Relaxed surfaces of Mo5P6 (P-62m)

Miller indices refer to the conventional cell with roughly a = 5.6 Å, c = 6.3 Å. A slab's termination, or an adsorbate's site, needn't be the most stable one. Unless it was free, the lattice is the bulk crystal's, which may come from another functional.

A (10-11) slab (15 Mo and 18 P atoms), relaxed in r2SCAN:
33
Lattice="5.5448 0 0 2.7724 7.9744 0 0 0 25.5032" pbc="T T F"
P 4.263 0.062 7.322
P 1.929 3.876 7.87
Mo 2.747 6.179 7.879
Mo 2.759 1.573 8.402
P 4.765 7.254 8.389
Mo 5.595 5.086 8.949
P 4.686 2.851 9.153
Mo 5.512 0.608 9.571
P 7.296 6.339 9.974
Mo 2.782 4.102 10.203
P 1.883 1.81 10.556
P 4.661 5.407 11.099
Mo 5.566 3.168 11.466
P 4.608 0.934 11.787
Mo 2.807 6.667 12.131
P 1.902 4.402 12.465
Mo 2.79 2.191 12.752
P 4.674 7.955 13.038
Mo 5.579 5.69 13.372
P 4.608 3.449 13.716
Mo 5.566 1.214 14.038
P 7.434 6.95 14.404
P 1.883 2.572 14.948
Mo 2.782 0.28 15.3
P 4.524 6.018 15.529
Mo 5.512 3.775 15.933
P 4.686 1.532 16.35
Mo 2.823 7.271 16.554
Mo 2.759 2.81 17.101
P 1.993 5.103 17.114
P 1.929 0.507 17.634
Mo 5.519 6.178 17.624
P 4.263 4.321 18.182

A (11-22) slab (25 Mo and 30 P atoms), relaxed in r2SCAN with the first 11 atoms held:
55
Lattice="8.4425 0 0 0 9.6038 0 0 0 23.3131" pbc="T T F"
Mo 2.98 1.601 11.471
Mo 7.201 3.201 11.471
Mo 2.98 4.802 11.471
Mo 7.201 6.403 11.471
Mo 2.98 8.003 11.471
P 4.824 0 11.786
P 0.546 1.558 11.835
P 4.775 3.244 11.842
P 0.594 4.802 11.779
P 4.775 6.36 11.842
P 0.546 8.046 11.835
P 0.049 3.039 7.142
P 0.049 6.565 7.142
P 4.457 4.802 7.421
Mo 6.843 4.802 7.433
P 8.236 0 7.548
Mo 6.602 1.714 7.467
P 4.186 1.75 7.54
Mo 2.371 3.465 7.519
Mo 2.371 6.139 7.519
P 4.186 7.854 7.54
Mo 6.602 7.89 7.467
Mo 4.739 0 9.326
Mo 0.553 1.572 9.376
Mo 4.846 3.242 9.399
Mo 4.846 6.362 9.399
Mo 0.553 8.032 9.376
P 2.384 0 9.665
P 6.779 4.802 9.703
P 6.58 1.526 9.78
P 2.353 3.239 9.772
P 2.353 6.364 9.772
P 6.58 8.078 9.78
Mo 1.128 0 13.607
Mo 5.339 1.641 13.601
Mo 1.143 3.216 13.571
Mo 1.143 6.388 13.571
Mo 5.339 7.963 13.601
P 3.018 4.802 13.808
P 7.183 0 13.868
P 7.152 3.315 13.885
P 7.152 6.288 13.885
P 2.943 1.566 13.95
P 2.943 8.038 13.95
Mo 7.704 1.667 15.537
Mo 3.577 3.352 15.547
Mo 3.577 6.251 15.547
Mo 7.704 7.937 15.537
Mo 7.802 4.802 15.592
P 1.142 3.189 16.038
P 1.142 6.415 16.038
P 0.875 0 16.128
P 5.45 2.062 16.156
P 5.45 7.542 16.156
P 5.379 4.802 16.348

A (10-10) slab (30 Mo and 36 P atoms), relaxed in r2SCAN:
66
Lattice="5.5448 0 0 0 12.733 0 0 0 28.9857" pbc="T T F"
P 1.617 4.502 7.511
Mo 0.254 6.366 7.454
P 1.617 8.231 7.511
P 4.608 1.615 8.778
P 4.608 11.118 8.778
P 4.607 4.85 8.874
Mo 2.689 6.366 8.934
P 4.607 7.883 8.874
Mo 2.861 0 9.035
Mo 2.792 3.215 9.037
Mo 2.792 9.518 9.037
Mo 5.496 0 10.494
P 1.83 1.566 10.51
Mo 5.543 3.184 10.469
Mo 0.062 6.366 10.502
Mo 5.543 9.549 10.469
P 1.83 11.167 10.51
P 1.923 4.745 10.604
P 1.923 7.988 10.604
Mo 2.777 0 12.071
P 4.558 1.634 12.074
P 4.614 4.773 12.087
Mo 2.794 6.366 12.123
P 4.614 7.96 12.087
P 4.558 11.099 12.074
P 1.883 1.599 13.633
P 1.883 11.134 13.633
Mo 0.007 0 13.655
Mo 0.013 3.184 13.69
P 1.883 4.777 13.676
Mo 0.02 6.366 13.702
P 1.883 7.956 13.676
Mo 0.013 9.549 13.69
Mo 2.792 0 15.284
P 4.655 1.589 15.31
Mo 2.786 3.183 15.295
Mo 2.779 6.366 15.331
Mo 2.786 9.55 15.295
P 4.655 11.144 15.31
P 4.656 4.768 15.353
P 4.656 7.965 15.353
Mo 0.022 0 16.863
P 1.841 1.593 16.899
P 1.785 4.733 16.912
Mo 0.005 6.366 16.915
P 1.785 8 16.912
P 1.841 11.14 16.899
P 4.695 1.622 18.382
P 4.695 11.111 18.382
Mo 2.835 0 18.484
Mo 2.77 3.182 18.517
P 4.603 4.801 18.476
Mo 2.723 6.366 18.492
P 4.603 7.932 18.476
Mo 2.77 9.551 18.517
Mo 0.019 3.152 19.949
Mo 0.019 9.581 19.949
Mo 0.089 6.366 19.951
Mo 5.462 0 20.052
P 1.834 1.516 20.112
P 1.834 11.217 20.112
P 1.836 4.752 20.208
P 1.836 7.981 20.208
Mo 3.027 0 21.532
P 4.39 1.865 21.474
P 4.39 10.868 21.474

A (21-31) slab (30 Mo and 36 P atoms), relaxed in r2SCAN with the first 27 atoms held:
66
Lattice="8.4425 0 0 -0.6614 11.5034 0 0 0 25.2427" pbc="T T F"
P 1.185 4.009 10.564
Mo 7.201 4.363 10.68
P 1.773 8.518 10.781
Mo 7.781 8.831 10.971
P 2.957 1.509 11.13
P 3.594 5.915 11.44
Mo 1.159 6.263 11.553
P 4.165 10.411 11.65
Mo 1.739 10.731 11.844
P 5.366 3.415 12.006
Mo 2.98 3.695 12.135
P 5.986 7.808 12.309
Mo 3.56 8.163 12.426
P 7.235 0.815 12.526
Mo 4.801 1.127 12.716
P 7.758 5.308 12.876
P -0.048 9.715 13.185
Mo 5.96 10.062 13.298
P 1.185 2.708 13.396
Mo 7.201 3.027 13.589
P 1.725 7.215 13.752
Mo 7.781 7.494 13.88
P 3.006 0.104 14.055
Mo 0.58 0.459 14.171
P 3.594 4.614 14.272
Mo 1.159 4.926 14.462
P 4.117 9.108 14.621
P 0.238 1.025 7.561
P 0.852 5.412 7.72
P 1.606 9.842 8.083
P 2.951 2.836 8.151
Mo 7.817 10.347 8.212
Mo 0.586 3.242 8.475
P 3.557 7.311 8.644
P 4.835 0.344 8.736
Mo 1.255 7.609 8.707
P 5.386 4.702 8.945
Mo 2.405 0.617 8.971
Mo 2.938 5.064 9.246
P 6.029 9.186 9.323
P 7.153 2.098 9.499
Mo 4.806 2.458 9.828
P 7.829 6.588 9.856
Mo 5.387 6.897 10.11
P -0.113 11.179 10.334
Mo 5.95 11.372 10.41
P 5.429 2.017 14.94
Mo 2.946 2.388 15.058
Mo 3.656 6.792 15.175
P 6.135 6.546 15.376
P 6.503 10.958 15.529
Mo 4.123 11.318 15.652
Mo 5.341 4.275 15.835
P 7.789 3.989 15.853
Mo 1.514 10.603 16.132
Mo 5.795 8.781 16.249
P -0.09 8.629 16.262
P 1.04 1.449 16.36
P 2.044 5.799 16.687
Mo -0.303 6.275 16.704
Mo 2.462 8.234 16.845
Mo 1.285 3.645 17.213
P 3.69 3.257 17.288
Mo 2.942 0.978 17.679
P 3.399 10.382 17.808
P 4.425 8.538 18.32

A (21-33) slab (40 Mo and 48 P atoms), relaxed in r2SCAN with the first 34 atoms held:
88
Lattice="8.4425 0 0 -1.8208 14.5566 0 0 0 25.5203" pbc="T T F"
Mo 7.201 4.069 10.738
P 4.775 7.248 10.651
P 0.594 5.697 10.813
Mo 2.98 2.485 10.968
P 4.775 4.164 11.099
P 0.546 2.495 11.334
Mo 1.159 13.873 11.428
P 4.824 0.946 11.51
Mo 5.381 12.289 11.658
P -1.275 13.968 11.781
Mo 1.159 10.705 11.888
P 2.955 12.301 12.031
Mo 5.381 9.121 12.118
P -1.227 10.749 12.192
Mo 1.159 7.537 12.347
P 2.955 9.216 12.478
P 7.167 7.547 12.713
Mo 1.159 4.369 12.807
P 3.003 5.998 12.889
Mo 5.381 2.785 13.037
P 7.167 4.463 13.161
Mo 1.159 1.201 13.267
P 2.955 2.796 13.41
Mo 3.56 14.174 13.497
P 7.216 1.245 13.572
Mo -0.661 12.59 13.727
P 1.134 14.269 13.858
P 5.347 12.6 14.092
Mo -0.661 9.421 14.187
P 1.182 11.051 14.269
Mo 3.56 7.837 14.416
P 5.347 9.516 14.54
Mo -0.661 6.253 14.646
P 1.134 7.849 14.789
P 6.746 11.986 7.306
P 7.854 0.67 7.498
P 2.376 13.182 7.569
Mo 4.795 13.236 7.585
Mo 0.567 11.446 7.777
P 6.674 8.428 7.906
P 2.683 10.12 7.869
Mo 5.073 10.237 7.876
Mo 0.588 8.818 8.158
P 2.4 7.117 8.425
Mo 4.822 7.065 8.351
P 6.482 5.403 8.703
Mo 4.83 3.727 8.813
P 6.533 2.134 8.93
P 2.414 3.763 8.911
Mo 0.529 2.139 9.032
Mo 4.777 0.529 9.142
P 2.385 0.606 9.396
Mo -1.293 13.61 9.378
Mo 3.017 11.942 9.61
P 4.743 13.729 9.853
Mo 3.043 8.87 10.048
P 0.519 11.997 9.979
P 4.956 10.461 10.136
Mo 7.202 7.214 10.279
P 0.548 8.925 10.424
Mo 2.952 5.665 10.455
Mo 3.532 4.654 14.898
P 5.406 6.276 14.93
Mo 7.773 3.062 15.117
P 1.135 4.736 15.237
P 5.342 3.041 15.464
P 1.223 1.529 15.582
Mo 5.958 14.484 15.562
P 5.337 0.117 15.83
Mo 1.718 12.956 15.806
Mo 5.93 11.285 15.995
Mo 1.733 9.79 16.156
P -0.675 12.865 16.211
Mo 5.882 8.129 16.386
P 3.606 11.21 16.629
P -0.723 9.73 16.663
Mo 5.901 4.906 16.849
P 3.529 8.364 16.894
Mo 1.777 3.212 17.096
P 7.551 6.6 17.156
Mo 5.989 1.774 17.355
P 3.533 4.845 17.368
Mo 1.732 0.316 17.491
P 7.757 3.444 17.554
Mo 4.068 13.279 17.61
P 7.767 0.22 18.034
P 3.575 1.918 18.076
P 2.001 14.098 18.272

A (21-32) slab (35 Mo and 42 P atoms), relaxed in r2SCAN with the first 27 atoms held:
77
Lattice="8.4425 0 0 -1.1593 12.7344 0 0 0 25.6167" pbc="T T F"
Mo 5.462 2.912 10.969
Mo 4.883 9.279 10.969
P 4.897 5.289 11.262
P 4.326 11.652 11.257
Mo 7.283 5.492 11.494
P 7.258 1.429 11.768
P 6.67 7.801 11.774
Mo 1.241 1.704 12.02
Mo 0.661 8.072 12.02
P 0.636 4.073 12.238
P 0.048 10.445 12.244
Mo 3.062 4.284 12.546
Mo 2.482 10.652 12.546
P 3.076 0.295 12.839
P 2.505 6.658 12.833
Mo 5.462 0.497 13.071
P 4.278 9.169 13.345
P 4.849 2.807 13.351
Mo 7.283 3.077 13.597
Mo 6.704 9.445 13.597
P 6.67 5.451 13.82
P 6.098 11.813 13.815
Mo 0.661 5.657 14.122
Mo 0.082 12.025 14.122
P 0.684 1.663 14.41
P 0.096 8.035 14.416
Mo 2.482 8.237 14.648
P 1.153 2.235 7.486
P 7.218 6.26 7.458
Mo -0.006 4.246 7.789
P 7.033 11.929 7.879
P 0.586 8.745 8.014
Mo 1.872 0.148 8.087
Mo 1.241 6.366 8.075
P 3.227 5.041 8.254
Mo 3.431 2.66 8.432
P 2.576 11.462 8.544
P 5.431 1.416 8.928
Mo 5.496 5.28 8.907
P 4.859 7.651 9.036
Mo 4.931 11.765 9.009
Mo 7.868 1.432 9.411
Mo 7.297 7.902 9.385
P 6.741 10.257 9.558
P 7.339 3.836 9.739
Mo 0.721 10.452 9.88
P 1.207 0.003 10.308
P 0.667 6.381 10.276
Mo 3.656 0.35 10.45
Mo 3.1 6.673 10.479
P 2.959 2.742 10.652
P 2.479 9.037 10.661
P 2.473 4.063 14.917
P 1.882 10.579 14.922
P 4.288 6.794 15.122
Mo 4.893 4.43 15.217
Mo 4.305 10.848 15.166
P 4.779 0.508 15.336
Mo 6.662 6.976 15.634
Mo 7.239 0.614 15.681
P 6.773 3.04 16.007
P 6.177 9.394 15.976
Mo 0.701 3.109 16.285
P 0.118 5.542 16.554
Mo 2.533 5.813 16.598
P -0.533 11.856 16.557
Mo 1.86 12.391 16.645
Mo 4.798 2.018 17.129
P 1.908 8.087 17.062
Mo 4.272 8.393 17.061
P 5.14 6.147 17.415
P 3.536 10.773 17.51
Mo 5.904 11.066 17.647
P 4.042 4.295 17.791
Mo 0.456 1.045 17.906
P 2.668 1.67 17.991
P 6.489 0.637 18.096

A (11-21) slab (25 Mo and 30 P atoms), relaxed in r2SCAN with the first 22 atoms held:
55
Lattice="8.4425 0 0 2.9801 7.8991 0 0 0 26.2728" pbc="T T F"
P 7.807 5.398 11.098
P 2.957 0.151 11.166
P 1.185 2.714 11.166
Mo 7.201 3.034 11.357
Mo 5.381 5.667 11.357
P 5.366 1.816 12.441
P 3.594 4.38 12.441
P 10.215 7.064 12.374
Mo 2.98 2.061 12.628
Mo 9.602 4.694 12.628
Mo 7.781 7.327 12.628
P 1.185 0.819 13.64
P 7.758 3.471 13.708
P 5.986 6.034 13.708
Mo 7.201 1.088 13.899
Mo 3.56 6.354 13.899
P 3.594 2.485 14.915
P 10.167 5.136 14.983
P 8.395 7.7 14.983
Mo 2.98 0.115 15.17
Mo 1.159 2.748 15.17
Mo 7.781 5.381 15.17
P 0.522 0.361 7.373
P 7.116 2.947 7.439
P 5.269 5.618 7.439
Mo 4.882 3.376 7.649
Mo 6.67 0.693 7.753
Mo 3.003 5.996 7.753
P 3.034 2.098 8.485
P 9.631 4.713 8.547
P 7.809 7.347 8.547
Mo 9.033 2.374 8.825
Mo 5.409 7.614 8.825
P 5.425 3.751 9.829
P 7.3 1.052 9.968
P 3.561 6.459 9.968
Mo 4.81 1.366 10.091
Mo 2.976 4.018 10.091
Mo 9.592 6.633 10.1
P 7.781 1.39 16.229
P 6.075 4.201 16.174
P 4.047 6.789 16.229
Mo 5.387 1.869 16.374
Mo 3.651 4.381 16.374
P 3.496 0.572 17.538
P 1.769 3.069 17.538
Mo 1.043 0.722 17.714
Mo 7.83 3.487 17.656
Mo 6.026 6.095 17.656
Mo 10.479 5.518 18.188
Mo 8.862 7.857 18.188
P 8.118 5.614 18.694
P 6.03 2.327 18.766
P 4.305 4.821 18.766
P 10.96 7.579 19.316

A (21-33) slab (40 Mo and 48 P atoms), relaxed in r2SCAN with the first 34 atoms held:
88
Lattice="8.4425 0 0 -1.8208 14.5566 0 0 0 25.3797" pbc="T T F"
Mo 1.159 1.201 10.603
P 2.955 2.796 10.746
Mo 3.56 14.174 10.832
P 7.216 1.245 10.907
Mo -0.661 12.59 11.062
P 1.134 14.269 11.193
P 5.347 12.6 11.428
Mo -0.661 9.421 11.522
P 1.182 11.051 11.604
Mo 3.56 7.837 11.752
P 5.347 9.516 11.876
Mo -0.661 6.253 11.982
P 1.134 7.849 12.125
Mo 3.56 4.669 12.212
P 5.395 6.298 12.286
Mo 7.781 3.085 12.442
P 1.134 4.765 12.572
P 5.347 3.095 12.807
Mo 5.96 14.474 12.901
P 1.182 1.547 12.983
Mo 1.739 12.89 13.131
P 5.347 0.011 13.255
Mo 5.96 11.306 13.361
P -0.687 12.901 13.504
Mo 1.739 9.722 13.591
P 3.574 11.35 13.666
Mo 5.96 8.138 13.821
P -0.687 9.817 13.952
P 3.526 8.148 14.187
Mo 5.96 4.97 14.281
P -0.639 6.599 14.363
Mo 1.739 3.386 14.511
P 3.526 5.064 14.634
Mo 5.96 1.802 14.741
P 4.933 7.608 7.338
P 4.094 10.784 7.614
P 0.527 8.712 7.656
Mo 2.937 8.751 7.692
P -0.657 12.225 7.765
Mo 7.151 6.979 7.883
P 4.83 4.023 8.048
P 0.858 5.672 7.972
Mo 3.247 5.852 7.97
Mo 7.202 4.362 8.243
Mo 3.023 2.567 8.448
P 0.596 2.656 8.535
P 4.611 0.876 8.755
Mo 1.065 13.737 8.933
P 2.94 12.314 9.034
Mo 5.409 12.212 9.078
P -1.412 13.975 9.056
Mo 1.09 10.682 9.211
Mo 5.313 9.114 9.45
P -1.287 10.658 9.505
Mo 1.181 7.506 9.711
P 2.911 9.299 9.955
Mo 1.212 4.409 10.144
P 7.133 7.531 10.078
P 3.106 6.015 10.234
Mo 5.378 2.74 10.378
P 7.153 4.469 10.515
P 7.759 3.385 14.868
Mo 1.727 0.154 15.015
P 3.568 1.81 15.035
Mo 4.143 13.18 15.216
P 7.792 0.318 15.371
P 1.702 13.053 15.523
Mo 4.184 10.044 15.622
P 6.042 11.661 15.653
Mo -0.028 8.396 15.885
Mo 4.078 6.954 16.149
P 1.721 10.082 16.072
Mo -0.123 5.336 16.276
P 6.026 8.416 16.343
Mo 4.069 3.688 16.476
P 5.891 5.285 16.763
Mo 4.14 0.381 16.89
P 1.714 3.922 16.955
P 5.725 2.141 17.249
Mo 6.587 13.321 17.171
P 1.207 6.843 17.378
Mo 2.455 11.929 17.442
Mo 6.685 10.469 17.464
Mo 2.74 8.57 17.561
P 4.196 13.592 17.678
P 0.172 14.348 17.741
P 4.321 10.386 18.102
P 0.047 12 18.136

A (21-32) slab (35 Mo and 42 P atoms), relaxed in r2SCAN with the first 29 atoms held:
77
Lattice="8.4425 0 0 -1.1593 12.7344 0 0 0 25.3707" pbc="T T F"
P 3.028 2.705 10.667
P 2.457 9.067 10.662
Mo 5.462 2.912 10.969
Mo 4.883 9.279 10.969
P 4.897 5.289 11.262
P 4.326 11.652 11.257
Mo 7.283 5.492 11.494
P 7.258 1.429 11.768
P 6.67 7.801 11.774
Mo 1.241 1.704 12.02
Mo 0.661 8.072 12.02
P 0.636 4.073 12.238
P 0.048 10.445 12.244
Mo 3.062 4.284 12.546
Mo 2.482 10.652 12.546
P 3.076 0.295 12.839
P 2.505 6.658 12.833
Mo 5.462 0.497 13.071
P 4.278 9.169 13.345
P 4.849 2.807 13.351
Mo 7.283 3.077 13.597
Mo 6.704 9.445 13.597
P 6.67 5.451 13.82
P 6.098 11.813 13.815
Mo 0.661 5.657 14.122
Mo 0.082 12.025 14.122
P 0.684 1.663 14.41
P 0.096 8.035 14.416
Mo 2.482 8.237 14.648
P 7.577 0.032 7.417
P 7.273 6.193 7.376
Mo -0.96 10.608 7.568
P 1.342 2.209 7.73
Mo 0.132 4.245 7.877
P 0.586 8.831 7.917
Mo 0.47 12.589 7.994
Mo 1.262 6.42 8.078
Mo 3.555 2.763 8.428
P 3.248 5.116 8.363
P 2.524 11.471 8.467
Mo 5.55 5.341 8.902
Mo 4.892 11.727 8.945
P 5.403 1.356 9.043
P 4.906 7.737 9.008
Mo 7.866 1.506 9.378
Mo 7.31 7.904 9.42
P 7.335 3.862 9.739
P 6.724 10.261 9.73
Mo 0.682 10.457 9.918
P 1.152 0.012 10.283
P 0.669 6.394 10.275
Mo 3.616 0.32 10.452
Mo 3.134 6.713 10.475
P 2.463 4.092 14.882
P 1.877 10.565 14.917
P 4.286 6.785 15.097
Mo 4.885 4.414 15.203
Mo 4.327 10.799 15.182
P 4.757 0.445 15.316
Mo 6.661 6.974 15.622
Mo 7.249 0.606 15.71
P 6.754 2.993 15.997
P 6.223 9.375 15.979
Mo 0.711 3.258 16.184
P 0.113 5.596 16.544
P -0.498 11.919 16.514
Mo 2.553 5.816 16.576
Mo 1.931 12.272 16.659
Mo 4.296 8.34 17.049
Mo 4.782 1.949 17.092
P 1.93 8.085 17.07
P 2.367 1.743 17.276
P 5.111 6.056 17.385
P 3.613 10.684 17.548
Mo 5.986 11.07 17.636
P 3.966 4.199 17.73
P 6.26 0.427 18.046

A (10-12) slab (40 Mo and 48 P atoms), relaxed in r2SCAN:
88
Lattice="11.0895 0 0 0 11.5224 0 0 0 25.1928" pbc="T T F"
P 9.51 3.178 6.959
P 10.785 10.175 7.089
Mo 10.287 0.981 7.736
P 7.482 8.202 7.667
P 1.366 1.784 8.249
P 7.865 0.839 8.274
P 4.692 1.849 8.276
Mo 0.134 4.066 8.39
Mo 5.645 4.071 8.439
Mo 8.641 10.164 8.364
Mo 1.589 10.935 8.377
P 10.413 6.539 8.556
P 4.773 6.595 8.557
P 4.272 11.179 8.892
Mo 5.661 8.882 9.04
Mo 8.393 3.003 9.108
Mo 2.913 3.197 9.164
Mo 0.076 8.763 9.229
P 2.017 5.381 9.272
P 7.546 5.261 9.369
P 10.547 11.115 9.669
Mo 8.482 7.489 9.857
Mo 2.91 7.5 9.952
P 10.271 3.81 10.409
P 2.027 9.646 10.365
P 7.507 9.672 10.408
P 4.813 4.011 10.515
Mo 8.472 0.436 10.796
Mo 0.14 6.123 10.836
Mo 5.694 6.232 10.79
Mo 2.86 0.413 10.874
P 4.688 8.468 11.187
P 1.966 2.611 11.265
P 7.465 2.596 11.33
P 10.213 8.319 11.385
Mo 5.649 10.701 11.631
Mo 8.436 4.829 11.688
Mo 2.861 4.89 11.686
Mo 0.175 10.524 11.858
P 4.739 1.374 12.104
P 1.987 7.109 12.132
P 7.609 7.12 12.085
P 10.303 1.251 12.171
Mo 0.141 3.486 12.55
Mo 5.686 3.549 12.643
P 4.758 5.785 13.022
P 10.284 5.661 13.089
P 2.065 11.437 13.107
P 7.532 11.448 13.06
Mo 5.72 8.034 13.335
Mo 8.406 2.146 13.507
Mo 2.891 2.206 13.505
Mo 0.104 7.856 13.562
P 4.668 10.239 13.808
P 1.92 4.439 13.863
P 7.511 4.425 13.928
P 10.232 10.09 14.005
Mo 8.405 6.623 14.319
Mo 0.149 0.804 14.403
Mo 5.685 0.912 14.357
Mo 2.927 6.599 14.397
P 10.358 3.024 14.678
P 4.726 3.225 14.783
P 1.963 8.885 14.785
P 7.572 8.912 14.828
Mo 8.455 11.058 15.241
Mo 2.937 11.069 15.336
P 5.002 7.443 15.524
P 2.001 1.774 15.824
P 7.562 1.654 15.921
Mo 8.458 3.838 16.029
Mo 5.621 9.795 15.964
Mo 2.848 4.033 16.085
Mo 0.117 9.676 16.153
P 9.816 7.379 16.3
P 10.318 0.441 16.636
P 4.869 0.496 16.636
Mo 0.1 2.964 16.754
Mo 5.679 2.969 16.802
Mo 7.134 7.623 16.816
Mo 3.096 8.393 16.829
P 10.237 5.187 16.917
P 6.911 5.251 16.944
P 2.32 6.196 16.919
Mo 4.742 6.055 17.457
P 1.937 10.356 17.525
P 5.24 8.383 18.103
P 3.965 3.857 18.233

A (11-20) slab (20 Mo and 24 P atoms), relaxed in r2SCAN with the first 22 atoms held:
44
Lattice="6.3665 0 0 0 9.6038 0 0 0 23.8703" pbc="T T F"
P 1.597 1.558 10.136
P 4.769 1.558 10.136
P 1.597 4.802 10.062
P 4.769 4.802 10.062
P 1.597 8.046 10.136
P 4.769 8.046 10.136
Mo 0 0 11.036
Mo 0 3.201 11.036
Mo 3.183 3.201 11.036
Mo 0 6.403 11.036
Mo 3.183 6.403 11.036
P 1.597 0 12.835
P 4.769 0 12.835
P 1.597 3.244 12.908
P 4.769 3.244 12.908
P 1.597 6.36 12.908
P 4.769 6.36 12.908
Mo 0 1.601 13.808
Mo 3.183 1.601 13.808
Mo 0 4.802 13.808
Mo 0 8.003 13.808
Mo 3.183 8.003 13.808
P 1.631 0 7.239
P 4.735 0 7.239
P 1.527 3.171 7.327
P 4.84 3.171 7.327
P 1.527 6.433 7.327
P 4.84 6.433 7.327
Mo 0 1.595 8.29
Mo 3.183 1.626 8.28
Mo 0 4.802 8.305
Mo 0 8.009 8.29
Mo 3.183 7.978 8.28
P 1.586 1.529 15.695
P 4.78 1.529 15.695
P 1.581 4.802 15.671
P 4.785 4.802 15.671
P 1.586 8.074 15.695
P 4.78 8.074 15.695
Mo 3.183 3.196 16.333
Mo 3.183 6.407 16.333
Mo 0 3.17 16.399
Mo 0 6.434 16.399
Mo 0 0 16.514

A (31-41) slab (40 Mo and 48 P atoms), relaxed in r2SCAN with the first 34 atoms held:
88
Lattice="8.4425 0 0 -4.303 15.4021 0 0 0 25.5415" pbc="T T F"
Mo 5.381 7.447 10.864
P 7.235 2.616 11.009
Mo 4.801 2.975 11.082
P 2.296 13.606 11.201
P 1.773 9.101 11.363
Mo -0.661 9.433 11.516
P 1.185 4.596 11.658
Mo -1.241 4.961 11.734
P 0.565 0.197 11.855
Mo 6.622 0.489 11.951
P 4.165 11.081 12.012
Mo 1.739 11.42 12.168
P 3.594 6.589 12.312
Mo 1.159 6.948 12.385
P 2.957 2.176 12.504
P -1.869 13.074 12.666
Mo 4.139 13.406 12.82
P 5.986 8.569 12.962
Mo 3.56 8.934 13.037
P 5.366 4.17 13.158
Mo 2.98 4.462 13.254
P 0.523 15.054 13.316
Mo -1.903 15.392 13.472
P -0.048 10.562 13.616
Mo -2.482 10.921 13.689
P -0.684 6.149 13.808
P 7.235 1.645 13.97
Mo 4.801 1.977 14.123
P 2.344 12.542 14.266
Mo -0.082 12.907 14.341
P 1.725 8.143 14.462
P 1.185 3.624 14.619
Mo -0.661 8.435 14.558
Mo 7.201 3.963 14.775
P 0.198 12.672 7.243
P 4.448 1.635 7.504
Mo -2.104 12.681 7.919
Mo 4.851 3.824 8.128
P 2.388 14.61 8.121
P 7.137 3.892 8.196
P 1.507 10.083 8.319
Mo 0.029 14.905 8.371
P 1.316 5.679 8.5
P 0.58 1.169 8.693
Mo -0.771 10.726 8.674
P 4.227 12.098 8.838
Mo 6.586 1.562 8.944
Mo 1.815 12.408 9.099
P 3.56 7.61 9.274
P 3.003 3.141 9.439
Mo 1.217 8.011 9.386
Mo 0.57 3.491 9.584
P -1.843 14.083 9.733
P -2.483 9.595 9.828
Mo 4.169 14.39 9.792
P 5.395 5.106 10.062
Mo 2.964 5.468 10.24
P 4.823 0.593 10.38
Mo 2.386 1.005 10.448
P -0.613 7.101 10.624
P -0.069 11.722 10.652
Mo -2.489 11.927 10.678
P -3.712 14.513 14.947
P 4.115 10.083 15.031
Mo 2.312 14.91 15.03
P 3.542 5.563 15.328
Mo 1.713 10.436 15.305
Mo 0.566 1.468 15.531
Mo 1.139 5.954 15.452
P 3.005 1.066 15.616
P -1.978 12.198 15.779
P 5.984 7.609 15.882
Mo 4.079 12.333 15.872
Mo 3.513 7.982 16.066
P 5.369 3.19 16.206
Mo 2.982 3.404 16.16
Mo -2.433 9.951 16.542
P 0.536 14.139 16.492
Mo 5.456 5.502 16.75
P -0.615 5.047 16.932
P 0.022 9.592 16.869
Mo 4.902 1.064 17.048
P 7.231 1.092 16.986
Mo -0.084 11.914 17.104
P 2.156 12.621 17.257
Mo -0.614 7.399 17.385
P 1.767 7.236 17.507
P 3.796 10.129 17.496
